Relaxed structures from a DFT study of the reaction AsH3(g) + H* → AsH2* + H2(g) (exchange with a surface group; the two bonds swap partners) at a surface Ge atom on H-covered Ge(111)

They can include metastable forms and reference structures, such as a clean host or a free molecule. Learned potentials proposed many of the starting structures, and made any amorphous part.

A slab (AsGe72H21), relaxed in r2SCAN+rVV10 with the first 27 atoms held:
94
Lattice="12.0007 0 0 -6.0004 10.3929 0 0 0 30" pbc="T T F"
H 0 0 6
H 4 0 6
H 8.001 0 6
H -2 3.464 6
H 2 3.464 6
H 6 3.464 6
H -4 6.929 6
H 0 6.929 6
H 4 6.929 6
Ge 0 0 7.54
Ge 4 0 7.54
Ge 8.001 0 7.54
Ge -2 3.464 7.54
Ge 2 3.464 7.54
Ge 6 3.464 7.54
Ge -4 6.929 7.54
Ge 0 6.929 7.54
Ge 4 6.929 7.54
Ge 0 2.309 8.357
Ge 4 2.309 8.357
Ge 8.001 2.309 8.357
Ge -2 5.774 8.357
Ge 2 5.774 8.357
Ge 6 5.774 8.357
Ge -4 9.238 8.357
Ge 0 9.238 8.357
Ge 4 9.238 8.357
Ge 0.001 2.308 10.794
Ge 4.002 2.309 10.795
Ge 8.002 2.308 10.794
Ge -1.998 5.773 10.794
Ge 2.002 5.772 10.795
Ge 6.002 5.772 10.795
Ge -4 9.237 10.794
Ge 0.003 9.236 10.794
Ge 4.002 9.237 10.794
Ge 2.003 1.152 11.611
Ge 6.003 1.152 11.61
Ge 10.004 1.152 11.611
Ge 0.003 4.617 11.611
Ge 4.003 4.618 11.614
Ge 8.004 4.616 11.61
Ge -1.997 8.083 11.608
Ge 2.005 8.08 11.613
Ge 6.001 8.08 11.613
Ge 2.004 1.151 14.056
Ge 6.005 1.15 14.056
Ge 10.005 1.151 14.057
Ge 0.004 4.615 14.056
Ge 4.005 4.617 14.061
Ge 8.006 4.615 14.056
Ge -1.995 8.083 14.052
Ge 2.008 8.078 14.061
Ge 6.002 8.078 14.06
Ge -1.994 3.46 14.875
Ge 2.006 3.459 14.874
Ge 6.007 3.459 14.873
Ge -3.992 6.926 14.867
Ge 0.004 6.926 14.868
Ge 4.006 6.923 14.893
Ge -5.994 10.388 14.874
Ge -1.994 10.389 14.875
Ge 2.006 10.388 14.874
Ge -1.993 3.459 17.316
Ge 2.005 3.458 17.314
Ge 6.009 3.456 17.313
Ge -3.988 6.925 17.305
Ge 0.004 6.925 17.306
Ge 4.006 6.92 17.342
Ge -5.993 10.387 17.314
Ge -1.993 10.389 17.318
Ge 2.007 10.388 17.314
Ge 0.008 2.302 18.099
Ge 4.008 2.307 18.1
Ge 8.01 2.302 18.099
Ge -1.991 5.769 18.095
Ge 1.994 5.765 18.1
Ge 6.023 5.764 18.094
Ge -3.992 9.231 18.097
Ge 0.008 9.231 18.096
Ge 4.008 9.238 18.103
H 0.012 2.3 19.641
H 4.012 2.306 19.642
H 8.01 2.301 19.641
H -1.988 5.773 19.637
H 1.961 5.754 19.639
H 6.077 5.752 19.634
H -3.992 9.223 19.639
H 0.014 9.223 19.639
H 4.01 9.262 19.646
H 3.993 7.037 20.929
H 3.981 4.904 21.325
As 4.433 6.144 22.073
H 3.082 6.282 22.752

A slab (AsGe72H19), relaxed in r2SCAN+rVV10 with the first 27 atoms held:
92
Lattice="12.0007 0 0 -6.0004 10.3929 0 0 0 30" pbc="T T F"
H 0 0 6
H 4 0 6
H 8.001 0 6
H -2 3.464 6
H 2 3.464 6
H 6 3.464 6
H -4 6.929 6
H 0 6.929 6
H 4 6.929 6
Ge 0 0 7.54
Ge 4 0 7.54
Ge 8.001 0 7.54
Ge -2 3.464 7.54
Ge 2 3.464 7.54
Ge 6 3.464 7.54
Ge -4 6.929 7.54
Ge 0 6.929 7.54
Ge 4 6.929 7.54
Ge 0 2.309 8.357
Ge 4 2.309 8.357
Ge 8.001 2.309 8.357
Ge -2 5.774 8.357
Ge 2 5.774 8.357
Ge 6 5.774 8.357
Ge -4 9.238 8.357
Ge 0 9.238 8.357
Ge 4 9.238 8.357
Ge 0.002 2.308 10.794
Ge 4.003 2.308 10.794
Ge 8.003 2.308 10.794
Ge -1.998 5.772 10.794
Ge 2.002 5.772 10.795
Ge 6.003 5.772 10.794
Ge -3.998 9.237 10.793
Ge 0.002 9.237 10.794
Ge 4.002 9.237 10.794
Ge 2.004 1.152 11.609
Ge 6.004 1.153 11.612
Ge 10.004 1.153 11.612
Ge 0.004 4.617 11.612
Ge 4.004 4.617 11.612
Ge 8.004 4.617 11.612
Ge -1.997 8.081 11.61
Ge 2.004 8.082 11.611
Ge 6.005 8.081 11.61
Ge 2.006 1.149 14.055
Ge 6.007 1.152 14.058
Ge 10.007 1.152 14.059
Ge 0.007 4.615 14.058
Ge 4.006 4.614 14.058
Ge 8.007 4.615 14.059
Ge -1.995 8.08 14.056
Ge 2.006 8.081 14.057
Ge 6.007 8.08 14.056
Ge -1.992 3.46 14.877
Ge 2.008 3.457 14.874
Ge 6.008 3.46 14.877
Ge -3.993 6.924 14.875
Ge 0.007 6.924 14.871
Ge 4.008 6.924 14.871
Ge -5.992 10.388 14.874
Ge -1.992 10.388 14.874
Ge 2.008 10.389 14.877
Ge -1.989 3.46 17.319
Ge 2.01 3.46 17.317
Ge 6.009 3.46 17.319
Ge -3.991 6.924 17.317
Ge 0.013 6.926 17.312
Ge 4.007 6.925 17.312
Ge -5.99 10.388 17.315
Ge -1.991 10.388 17.315
Ge 2.01 10.389 17.319
Ge 0.012 2.303 18.102
Ge 4.011 2.303 18.101
Ge 8.012 2.306 18.101
Ge -1.986 5.77 18.097
Ge 2.011 5.77 18.112
Ge 6.009 5.77 18.099
Ge -3.989 9.233 18.099
Ge 0.011 9.233 18.1
Ge 4.012 9.233 18.1
H 0.009 2.292 19.644
H 4.019 2.292 19.643
H 8.014 2.304 19.643
H -1.986 5.771 19.64
H 6.012 5.771 19.642
H -3.986 9.233 19.641
H 0.009 9.231 19.642
H 4.018 9.231 19.642
As 2.014 5.904 20.557
H 3.056 4.8 20.662
H 0.88 4.894 20.657
